Relaxed structures from a DFT study of As on P's site at the Ga core of the Lomer edge dislocation in GaP (F-43m)

They can include metastable forms and reference structures, such as a clean host or a free molecule. Learned potentials proposed many of the starting structures, and made any amorphous part.

The defect in the perfect supercell (AsGa288P287, charge -2), relaxed in r2SCAN:
576
Lattice="20.0321 -18.8864 0 20.0321 18.8864 0 0 0 15.4207" pbc="T T T"
P 20.033 -16.523 0
Ga 22.259 -15.737 0
P 15.58 -13.375 0
P 22.258 -13.376 0
Ga 17.806 -12.589 0
Ga 24.483 -12.59 0
P 11.129 -10.228 0
P 17.806 -10.228 0
P 24.483 -10.229 0
Ga 13.354 -9.442 0
Ga 20.032 -9.442 0
Ga 26.708 -9.443 0
P 13.354 -7.081 0
P 20.031 -7.081 0
P 26.708 -7.081 0
Ga 8.903 -6.294 0
Ga 15.58 -6.294 0
Ga 22.257 -6.294 0
Ga 28.934 -6.295 0.002
P 8.903 -3.933 0
P 15.58 -3.934 0
P 22.256 -3.933 0
P 28.919 -3.933 0.009
P 35.629 -3.933 0.009
Ga 4.453 -3.146 0
Ga 11.129 -3.147 0
Ga 17.805 -3.147 0
Ga 24.481 -3.146 0
P 4.452 -0.785 0
P 11.129 -0.786 0
P 17.806 -0.786 0
P 24.482 -0.785 0
P 31.155 -0.77 0.009
P 37.841 -0.784 0
Ga 0.002 0.003 0
Ga 6.678 0.001 0
Ga 13.355 0 0
Ga 20.031 0.001 0
Ga 26.708 0.002 0.001
Ga 33.387 0.003 0.002
P 6.677 2.362 0
P 13.355 2.361 0
P 20.032 2.362 0
P 26.708 2.363 0
P 33.387 2.364 0
Ga 8.903 3.147 0
Ga 15.58 3.147 0
Ga 22.257 3.149 0
Ga 28.934 3.152 0
Ga 35.613 3.151 0
P 8.902 5.508 0
P 15.581 5.508 0
P 22.257 5.51 0
P 28.934 5.512 0
Ga 11.128 6.294 0
Ga 17.806 6.296 0
Ga 24.483 6.297 0
Ga 31.16 6.298 0
P 11.129 8.654 0
P 17.806 8.657 0
P 24.483 8.658 0
Ga 13.358 9.432 0.006
Ga 20.032 9.444 0
Ga 26.709 9.445 0
P 13.36 11.79 0.009
P 20.033 11.805 0
P 26.709 11.806 0
Ga 15.582 12.591 -0.001
Ga 22.258 12.593 0
P 22.26 14.953 0
Ga 17.819 15.741 0.006
Ga 31.13 -3.124 0.05
Ga 18.919 -15.737 1.927
P 18.919 -13.376 1.928
P 25.596 -13.377 1.928
Ga 14.467 -12.588 1.928
Ga 21.144 -12.59 1.927
P 14.467 -10.228 1.928
P 21.144 -10.229 1.928
P 27.822 -10.229 1.927
Ga 10.015 -9.441 1.927
Ga 16.693 -9.442 1.927
Ga 23.37 -9.442 1.927
P 10.016 -7.081 1.927
P 16.693 -7.081 1.927
P 23.369 -7.081 1.928
P 30.047 -7.082 1.929
Ga 12.241 -6.294 1.927
Ga 18.918 -6.294 1.927
Ga 25.595 -6.295 1.928
Ga 32.272 -6.296 1.928
P 5.565 -3.933 1.928
P 12.241 -3.933 1.927
P 18.918 -3.934 1.927
P 25.587 -3.933 1.931
P 32.274 -3.933 1.943
Ga 7.791 -3.146 1.927
Ga 14.467 -3.147 1.927
Ga 21.143 -3.147 1.927
Ga 27.81 -3.146 1.933
Ga 34.501 -3.144 1.928
P 1.115 -0.785 1.928
P 7.791 -0.786 1.928
P 14.467 -0.786 1.927
P 21.144 -0.786 1.927
P 27.819 -0.784 1.929
P 34.5 -0.784 1.929
Ga 3.34 0.002 1.928
Ga 10.016 0.001 1.927
Ga 16.693 0 1.927
Ga 23.369 0.001 1.927
Ga 30.043 0.013 1.934
Ga 36.727 0.002 1.927
P 3.339 2.363 1.928
P 10.016 2.361 1.928
P 16.693 2.361 1.927
P 23.37 2.363 1.927
P 30.045 2.371 1.931
P 36.726 2.363 1.928
Ga 5.565 3.149 1.927
Ga 12.242 3.147 1.928
Ga 18.919 3.149 1.927
Ga 25.596 3.15 1.927
Ga 32.273 3.151 1.928
P 12.242 5.508 1.928
P 18.919 5.509 1.927
P 25.596 5.511 1.927
P 32.273 5.512 1.928
Ga 7.79 6.296 1.927
Ga 14.469 6.291 1.929
Ga 21.145 6.297 1.927
Ga 27.821 6.298 1.927
P 14.471 8.65 1.932
P 21.145 8.658 1.927
P 27.822 8.659 1.927
Ga 10.016 9.443 1.927
Ga 16.694 9.443 1.928
Ga 23.37 9.445 1.927
P 16.695 11.804 1.928
P 23.371 11.806 1.928
Ga 18.921 12.591 1.928
Ga 25.596 12.593 1.927
P 18.928 14.953 1.932
Ga 21.151 15.74 1.93
P 20.032 -16.524 3.855
Ga 22.258 -15.737 3.855
P 15.58 -13.376 3.855
P 22.258 -13.376 3.855
Ga 17.806 -12.59 3.855
Ga 24.483 -12.59 3.855
P 11.128 -10.228 3.855
P 17.806 -10.229 3.855
P 24.483 -10.229 3.855
Ga 13.354 -9.442 3.855
Ga 20.031 -9.442 3.855
Ga 26.709 -9.442 3.855
P 13.354 -7.081 3.855
P 20.031 -7.081 3.855
P 26.708 -7.081 3.855
Ga 8.903 -6.294 3.855
Ga 15.58 -6.295 3.855
Ga 22.256 -6.295 3.855
Ga 28.934 -6.293 3.856
P 8.904 -3.933 3.855
P 15.579 -3.934 3.855
P 22.253 -3.933 3.856
P 28.933 -3.932 3.856
P 35.614 -3.933 3.855
Ga 4.454 -3.146 3.856
Ga 11.129 -3.147 3.855
Ga 17.805 -3.147 3.854
Ga 24.477 -3.146 3.857
Ga 31.16 -3.145 3.863
P 4.453 -0.785 3.855
P 11.129 -0.786 3.855
P 17.806 -0.787 3.854
P 24.481 -0.785 3.856
P 31.159 -0.783 3.856
P 37.839 -0.785 3.855
Ga 0.001 0.001 3.855
Ga 6.678 0.001 3.855
Ga 13.355 0 3.855
Ga 20.031 0.001 3.855
Ga 26.706 0.003 3.856
Ga 33.385 0.002 3.856
P 6.678 2.362 3.855
P 13.355 2.361 3.855
P 20.032 2.362 3.855
P 26.708 2.364 3.856
P 33.386 2.363 3.855
Ga 8.903 3.149 3.855
Ga 15.581 3.146 3.855
Ga 22.257 3.149 3.855
Ga 35.612 3.149 3.855
Ga 28.932 3.155 3.858
P 8.903 5.51 3.855
P 15.582 5.507 3.857
P 22.258 5.51 3.855
P 28.933 5.514 3.856
Ga 11.129 6.296 3.855
Ga 17.807 6.296 3.855
Ga 24.483 6.298 3.855
Ga 31.16 6.298 3.855
P 11.129 8.657 3.855
P 17.807 8.657 3.856
P 24.483 8.658 3.855
Ga 13.355 9.443 3.855
Ga 20.032 9.444 3.855
Ga 26.709 9.446 3.855
P 13.355 11.804 3.855
P 20.033 11.805 3.856
P 26.709 11.806 3.855
Ga 15.581 12.592 3.855
Ga 22.259 12.592 3.855
P 22.262 14.953 3.857
Ga 17.808 15.74 3.856
Ga 18.919 -15.737 5.782
P 18.919 -13.376 5.783
P 25.596 -13.376 5.783
Ga 14.467 -12.589 5.782
Ga 21.144 -12.59 5.782
P 14.467 -10.229 5.783
P 21.144 -10.229 5.782
P 27.822 -10.229 5.782
Ga 10.015 -9.441 5.783
Ga 16.692 -9.442 5.782
Ga 23.37 -9.442 5.782
P 10.016 -7.08 5.783
P 16.692 -7.081 5.783
P 23.369 -7.081 5.782
P 30.048 -7.081 5.783
Ga 12.241 -6.294 5.782
Ga 18.918 -6.295 5.782
Ga 25.595 -6.294 5.782
Ga 32.274 -6.295 5.783
P 5.567 -3.933 5.783
P 12.242 -3.933 5.783
P 18.916 -3.934 5.782
P 25.593 -3.933 5.782
P 32.275 -3.934 5.783
Ga 7.792 -3.146 5.783
Ga 14.467 -3.147 5.782
Ga 21.14 -3.146 5.782
Ga 27.819 -3.146 5.783
Ga 34.501 -3.146 5.783
P 1.114 -0.785 5.783
P 7.791 -0.785 5.783
P 14.467 -0.786 5.782
P 21.143 -0.785 5.782
P 27.82 -0.784 5.783
P 34.499 -0.785 5.783
Ga 3.339 0.002 5.782
Ga 10.016 0.001 5.782
Ga 16.693 -0.001 5.782
Ga 23.368 0.002 5.782
Ga 30.046 0.004 5.783
Ga 36.725 0.001 5.783
P 3.339 2.362 5.783
P 10.016 2.362 5.783
P 16.694 2.36 5.782
P 23.369 2.363 5.783
P 30.046 2.365 5.783
P 36.725 2.362 5.783
Ga 5.564 3.149 5.782
Ga 12.242 3.148 5.782
Ga 18.919 3.148 5.782
Ga 25.595 3.151 5.783
Ga 32.273 3.15 5.783
P 12.242 5.509 5.783
P 18.92 5.509 5.783
P 25.596 5.512 5.783
P 32.273 5.511 5.783
Ga 7.79 6.297 5.782
Ga 14.468 6.295 5.782
Ga 21.145 6.296 5.783
Ga 27.82 6.301 5.783
P 14.468 8.656 5.783
P 21.146 8.657 5.783
P 27.821 8.661 5.783
Ga 10.016 9.444 5.782
Ga 16.694 9.444 5.783
Ga 23.371 9.444 5.783
P 16.694 11.805 5.783
P 23.372 11.805 5.783
Ga 18.92 12.592 5.783
Ga 25.597 12.593 5.783
P 18.921 14.953 5.783
Ga 21.146 15.74 5.783
P 20.032 -16.524 7.71
Ga 22.258 -15.737 7.71
P 15.58 -13.376 7.71
P 22.258 -13.377 7.71
Ga 17.806 -12.59 7.71
Ga 24.483 -12.59 7.71
P 11.128 -10.228 7.71
P 17.806 -10.229 7.71
P 24.483 -10.229 7.71
Ga 13.354 -9.442 7.71
Ga 20.031 -9.442 7.71
Ga 26.709 -9.442 7.71
P 13.354 -7.081 7.71
P 20.031 -7.081 7.71
P 26.708 -7.081 7.71
Ga 8.903 -6.294 7.71
Ga 15.58 -6.295 7.71
Ga 22.256 -6.295 7.71
Ga 28.934 -6.293 7.709
P 8.904 -3.933 7.71
P 15.579 -3.934 7.71
P 22.253 -3.933 7.709
P 28.933 -3.932 7.709
P 35.614 -3.933 7.71
Ga 4.454 -3.146 7.71
Ga 11.129 -3.147 7.71
Ga 17.805 -3.147 7.71
Ga 24.477 -3.146 7.708
Ga 31.159 -3.146 7.703
P 4.453 -0.785 7.71
P 11.129 -0.786 7.71
P 17.806 -0.786 7.71
P 24.481 -0.785 7.71
P 31.159 -0.783 7.71
P 37.839 -0.785 7.71
Ga 0.001 0.001 7.71
Ga 6.678 0.001 7.71
Ga 13.355 0 7.71
Ga 20.031 0.001 7.71
Ga 26.706 0.003 7.709
Ga 33.385 0.002 7.71
P 6.678 2.362 7.71
P 13.355 2.361 7.71
P 20.031 2.362 7.71
P 26.708 2.364 7.71
P 33.386 2.363 7.71
Ga 8.903 3.149 7.71
Ga 15.581 3.146 7.709
Ga 22.257 3.149 7.71
Ga 35.612 3.149 7.71
Ga 28.932 3.155 7.708
P 8.903 5.51 7.71
P 15.582 5.506 7.708
P 22.258 5.51 7.711
P 28.933 5.514 7.709
Ga 11.129 6.296 7.71
Ga 17.807 6.296 7.71
Ga 24.483 6.298 7.71
Ga 31.16 6.298 7.71
P 11.129 8.657 7.71
P 17.807 8.657 7.71
P 24.483 8.658 7.711
Ga 13.355 9.443 7.71
Ga 20.032 9.444 7.71
Ga 26.709 9.446 7.711
P 13.355 11.804 7.71
P 20.033 11.805 7.71
P 26.709 11.806 7.711
Ga 15.581 12.592 7.71
Ga 22.259 12.592 7.71
P 22.261 14.953 7.709
Ga 17.808 15.74 7.71
Ga 18.919 -15.737 9.638
P 18.919 -13.376 9.638
P 25.596 -13.377 9.638
Ga 14.467 -12.589 9.637
Ga 21.144 -12.59 9.637
P 14.467 -10.228 9.638
P 21.144 -10.229 9.637
P 27.822 -10.229 9.638
Ga 10.015 -9.441 9.638
Ga 16.693 -9.442 9.637
Ga 23.369 -9.442 9.637
P 10.016 -7.081 9.638
P 16.693 -7.081 9.638
P 23.369 -7.081 9.637
P 30.047 -7.082 9.637
Ga 12.241 -6.294 9.638
Ga 18.918 -6.294 9.637
Ga 25.594 -6.295 9.637
Ga 32.272 -6.296 9.637
P 5.565 -3.933 9.638
P 12.242 -3.933 9.638
P 18.918 -3.934 9.638
P 25.587 -3.933 9.634
P 32.274 -3.933 9.623
Ga 7.791 -3.146 9.638
Ga 14.467 -3.147 9.638
Ga 21.143 -3.147 9.638
Ga 27.81 -3.146 9.632
Ga 34.501 -3.145 9.637
P 1.115 -0.785 9.637
P 7.791 -0.786 9.638
P 14.467 -0.786 9.638
P 21.144 -0.786 9.638
P 27.82 -0.784 9.636
P 34.5 -0.784 9.637
Ga 3.34 0.002 9.637
Ga 10.016 0.001 9.637
Ga 16.693 0 9.638
Ga 23.369 0.001 9.638
Ga 30.043 0.013 9.632
Ga 36.727 0.002 9.638
P 3.339 2.363 9.638
P 10.016 2.361 9.637
P 16.693 2.361 9.638
P 23.37 2.363 9.638
P 30.045 2.371 9.635
P 36.726 2.363 9.638
Ga 5.565 3.149 9.637
Ga 12.242 3.147 9.637
Ga 18.919 3.149 9.638
Ga 25.596 3.15 9.638
Ga 32.273 3.151 9.637
P 12.242 5.508 9.637
P 18.919 5.509 9.638
P 25.596 5.511 9.638
P 32.273 5.512 9.638
Ga 7.79 6.296 9.638
Ga 14.469 6.291 9.635
Ga 21.145 6.297 9.638
Ga 27.821 6.298 9.638
P 14.471 8.65 9.633
P 21.145 8.658 9.638
P 27.822 8.659 9.638
Ga 10.016 9.443 9.638
Ga 16.694 9.443 9.637
Ga 23.37 9.445 9.638
P 16.694 11.804 9.638
P 23.371 11.806 9.638
Ga 18.92 12.591 9.637
Ga 25.596 12.593 9.638
P 18.927 14.953 9.634
Ga 21.151 15.74 9.636
Ga 31.131 -3.124 11.515
P 20.033 -16.523 11.565
Ga 22.259 -15.737 11.565
P 15.58 -13.375 11.565
P 22.258 -13.376 11.565
Ga 17.806 -12.589 11.565
Ga 24.483 -12.59 11.565
P 11.129 -10.228 11.566
P 17.806 -10.228 11.565
P 24.483 -10.229 11.565
Ga 13.354 -9.442 11.565
Ga 20.032 -9.442 11.565
Ga 26.708 -9.443 11.565
P 13.354 -7.081 11.565
P 20.031 -7.081 11.565
P 26.708 -7.081 11.565
Ga 8.903 -6.294 11.565
Ga 15.58 -6.295 11.565
Ga 22.257 -6.294 11.565
Ga 28.934 -6.295 11.563
P 8.903 -3.933 11.565
P 15.58 -3.934 11.565
P 22.256 -3.933 11.565
P 28.919 -3.933 11.557
P 35.629 -3.933 11.557
Ga 4.453 -3.146 11.565
Ga 11.129 -3.147 11.565
Ga 17.805 -3.147 11.565
Ga 24.481 -3.146 11.565
P 4.452 -0.785 11.565
P 11.129 -0.786 11.565
P 17.806 -0.786 11.565
P 24.482 -0.785 11.565
P 31.155 -0.77 11.557
P 37.841 -0.784 11.565
Ga 0.002 0.003 11.565
Ga 6.678 0.001 11.565
Ga 13.354 0.001 11.565
Ga 20.031 0.001 11.565
Ga 26.708 0.002 11.564
Ga 33.387 0.003 11.564
P 6.677 2.362 11.565
P 13.355 2.361 11.565
P 20.032 2.362 11.566
P 26.709 2.363 11.565
P 33.387 2.364 11.565
Ga 8.903 3.148 11.565
Ga 15.58 3.147 11.565
Ga 22.257 3.149 11.565
Ga 28.934 3.152 11.566
Ga 35.613 3.151 11.565
P 8.902 5.508 11.565
P 15.581 5.508 11.565
P 22.257 5.51 11.566
P 28.934 5.512 11.566
Ga 11.129 6.294 11.565
Ga 17.806 6.296 11.565
Ga 24.483 6.297 11.566
Ga 31.16 6.298 11.566
P 11.129 8.654 11.565
P 17.806 8.657 11.565
P 24.483 8.658 11.566
Ga 13.358 9.432 11.559
Ga 20.032 9.444 11.565
Ga 26.709 9.445 11.566
P 13.36 11.79 11.557
P 20.033 11.805 11.566
P 26.709 11.806 11.566
Ga 15.582 12.591 11.566
Ga 22.258 12.592 11.565
P 22.26 14.953 11.565
Ga 17.818 15.74 11.56
Ga 18.923 -15.733 13.493
P 18.921 -13.373 13.493
P 25.594 -13.379 13.493
Ga 14.467 -12.589 13.493
Ga 21.146 -12.588 13.493
P 14.467 -10.228 13.493
P 21.145 -10.227 13.493
P 27.816 -10.236 13.493
Ga 10.015 -9.441 13.493
Ga 16.693 -9.442 13.493
Ga 23.371 -9.441 13.493
P 10.016 -7.081 13.493
P 16.693 -7.081 13.493
P 23.37 -7.08 13.493
P 30.037 -7.097 13.493
Ga 32.273 -6.36 13.494
Ga 12.241 -6.294 13.493
Ga 18.918 -6.294 13.493
Ga 25.596 -6.294 13.493
P 5.565 -3.933 13.493
P 12.241 -3.933 13.493
P 18.918 -3.934 13.493
P 25.595 -3.933 13.493
As 32.275 -3.934 13.493
Ga 7.791 -3.146 13.493
Ga 14.467 -3.147 13.493
Ga 21.143 -3.147 13.493
Ga 27.82 -3.144 13.493
Ga 34.56 -3.125 13.493
P 1.114 -0.785 13.493
P 7.79 -0.786 13.493
P 14.467 -0.786 13.493
P 21.144 -0.786 13.493
P 27.82 -0.784 13.493
P 34.511 -0.77 13.493
Ga 3.339 0.001 13.493
Ga 10.016 0.001 13.493
Ga 16.693 0 13.493
Ga 23.37 0.001 13.493
Ga 30.045 0.003 13.493
Ga 36.734 0.013 13.493
P 3.338 2.362 13.493
P 10.016 2.361 13.493
P 16.693 2.361 13.493
P 23.37 2.363 13.493
P 30.047 2.364 13.493
P 36.73 2.371 13.493
Ga 5.563 3.147 13.493
Ga 12.242 3.148 13.493
Ga 18.919 3.149 13.493
Ga 25.596 3.15 13.493
Ga 32.273 3.15 13.493
P 12.242 5.508 13.493
P 18.919 5.51 13.493
P 25.596 5.511 13.493
P 32.273 5.511 13.493
Ga 7.787 6.291 13.493
Ga 14.468 6.294 13.493
Ga 21.145 6.297 13.493
Ga 27.821 6.298 13.493
P 14.468 8.654 13.493
P 21.145 8.658 13.493
P 27.822 8.659 13.493
Ga 10.008 9.432 13.493
Ga 16.693 9.442 13.493
Ga 23.37 9.445 13.493
P 16.695 11.804 13.493
P 23.371 11.806 13.493
Ga 18.921 12.593 13.493
Ga 25.596 12.593 13.493
P 18.923 14.954 13.493
Ga 21.147 15.74 13.493
